Relaxed structures: Fm-3m Cu(111) on Fm-3m CaSe(100)

10 cells of Cu(111) on 3 of CaSe(100), with [1-21] along [011]; the film is strained by −0.5% and −4.2% in the plane and +1.6% along its normal. The learned potential PET-MAD placed the film on the substrate, for up to three pairs of terminations. DFT then relaxed up to 6 Å on each side of the interface, with the rest of the substrate held and the rest of the film rigid, and the same atoms of each slab alone.

The interface (Ca21Cu60Se21), relaxed in r2SCAN+rVV10:
102
Lattice="4.1864 0 0 0 12.5591 0 0 0 44.8" pbc="T T F"
Se 2.094 2.092 7.024
Se 2.094 6.279 7.024
Se 2.094 10.465 7.024
Ca 0.001 -0.001 7.136
Ca 0.001 4.185 7.136
Ca 0.001 8.372 7.136
Se 4.185 -0.001 10.031
Ca 2.094 2.093 9.989
Se 4.185 4.186 10.031
Ca 2.094 6.279 9.989
Se 4.185 8.372 10.031
Ca 2.094 10.466 9.989
Ca 0 0 12.968
Se 2.093 2.093 12.968
Ca 0 4.186 12.968
Se 2.093 6.279 12.968
Ca 0 8.373 12.968
Se 2.093 10.466 12.968
Se 0 0 15.928
Ca 2.093 2.093 15.928
Se 0 4.186 15.928
Ca 2.093 6.279 15.928
Se 0 8.373 15.928
Ca 2.093 10.466 15.928
Ca 0 0 18.889
Se 2.093 2.093 18.889
Ca 0 4.186 18.889
Se 2.093 6.279 18.889
Ca 0 8.373 18.889
Se 2.093 10.466 18.889
Ca 2.099 2.09 21.817
Se 0.005 4.185 21.825
Ca 2.099 6.28 21.816
Se 0.005 8.383 21.848
Se 0.005 12.546 21.849
Ca 2.098 10.465 21.852
Se 2.102 2.101 24.734
Se 2.102 6.267 24.73
Ca 0.01 0.027 24.799
Ca 0.01 4.185 24.773
Ca 0.009 8.34 24.8
Se 2.1 10.463 24.89
Cu 2.147 1.662 27.219
Cu 2.149 6.673 27.22
Cu 2.15 9.19 27.335
Cu 2.149 11.702 27.322
Cu 2.164 4.167 27.472
Cu 0.05 10.447 27.533
Cu 0.04 0.404 27.629
Cu 0.057 2.91 27.577
Cu 0.058 5.424 27.579
Cu 0.043 7.931 27.628
Cu 1.635 0.404 29.46
Cu 1.613 2.889 29.517
Cu 1.613 5.445 29.517
Cu 1.633 7.929 29.466
Cu 1.609 10.448 29.499
Cu 3.684 1.663 29.616
Cu 3.681 4.167 29.602
Cu 3.684 6.672 29.615
Cu 3.682 9.207 29.597
Cu 3.682 11.686 29.598
Cu 3.085 0.395 31.645
Cu 1.002 1.646 31.609
Cu 1 4.167 31.606
Cu 1.002 6.687 31.611
Cu 3.085 7.94 31.645
Cu 1 9.187 31.598
Cu 1.001 11.707 31.597
Cu 3.085 2.913 31.658
Cu 3.085 5.421 31.657
Cu 3.083 10.447 31.658
Cu 0.337 0.399 33.717
Cu 2.43 1.655 33.717
Cu 0.337 2.911 33.717
Cu 2.43 4.167 33.717
Cu 0.337 5.423 33.717
Cu 2.43 6.679 33.717
Cu 0.337 7.935 33.717
Cu 2.43 9.191 33.717
Cu 0.337 10.447 33.717
Cu 2.43 11.703 33.717
Cu 1.758 0.394 35.773
Cu 3.852 1.65 35.773
Cu 1.758 2.906 35.773
Cu 3.852 4.162 35.773
Cu 1.758 5.418 35.773
Cu 3.852 6.673 35.773
Cu 1.758 7.929 35.773
Cu 3.852 9.185 35.773
Cu 1.758 10.441 35.773
Cu 3.852 11.697 35.773
Cu 3.184 0.394 37.834
Cu 1.091 1.65 37.834
Cu 3.184 2.905 37.834
Cu 1.091 4.161 37.834
Cu 3.184 5.417 37.834
Cu 1.091 6.673 37.834
Cu 3.184 7.929 37.834
Cu 1.091 9.185 37.834
Cu 3.184 10.441 37.834
Cu 1.091 11.697 37.834

The strained slab of Fm-3m Cu(111) alone (Cu60), relaxed in r2SCAN+rVV10:
60
Lattice="4.1864 0 0 0 12.5591 0 0 0 24" pbc="T T F"
Cu 0.159 0.399 6.785
Cu 2.252 1.655 6.784
Cu 0.159 2.911 6.785
Cu 2.252 4.167 6.784
Cu 0.159 5.423 6.785
Cu 2.252 6.679 6.784
Cu 0.159 7.935 6.784
Cu 2.252 9.191 6.784
Cu 0.159 10.447 6.785
Cu 2.252 11.702 6.785
Cu 1.616 0.4 8.86
Cu 3.709 1.656 8.86
Cu 1.616 2.912 8.859
Cu 3.709 4.167 8.86
Cu 1.616 5.423 8.86
Cu 3.709 6.679 8.86
Cu 1.616 7.935 8.859
Cu 3.71 9.191 8.86
Cu 1.617 10.447 8.86
Cu 3.71 11.703 8.86
Cu 3.091 0.4 10.942
Cu 0.998 1.656 10.942
Cu 3.091 2.912 10.942
Cu 0.998 4.168 10.942
Cu 3.091 5.424 10.942
Cu 0.998 6.68 10.942
Cu 3.091 7.935 10.942
Cu 0.998 9.191 10.942
Cu 3.091 10.447 10.942
Cu 0.998 11.703 10.942
Cu 0.341 0.4 13.034
Cu 2.434 1.656 13.034
Cu 0.341 2.912 13.034
Cu 2.434 4.168 13.034
Cu 0.341 5.424 13.034
Cu 2.434 6.68 13.034
Cu 0.341 7.936 13.034
Cu 2.434 9.192 13.034
Cu 0.341 10.447 13.034
Cu 2.434 11.703 13.034
Cu 1.762 0.395 15.09
Cu 3.856 1.651 15.09
Cu 1.762 2.907 15.09
Cu 3.856 4.163 15.09
Cu 1.762 5.418 15.09
Cu 3.856 6.674 15.09
Cu 1.762 7.93 15.09
Cu 3.856 9.186 15.09
Cu 1.762 10.442 15.09
Cu 3.856 11.698 15.09
Cu 3.188 0.395 17.15
Cu 1.095 1.651 17.15
Cu 3.188 2.906 17.15
Cu 1.095 4.162 17.15
Cu 3.188 5.418 17.15
Cu 1.095 6.674 17.15
Cu 3.188 7.93 17.15
Cu 1.095 9.186 17.15
Cu 3.188 10.442 17.15
Cu 1.095 11.698 17.15
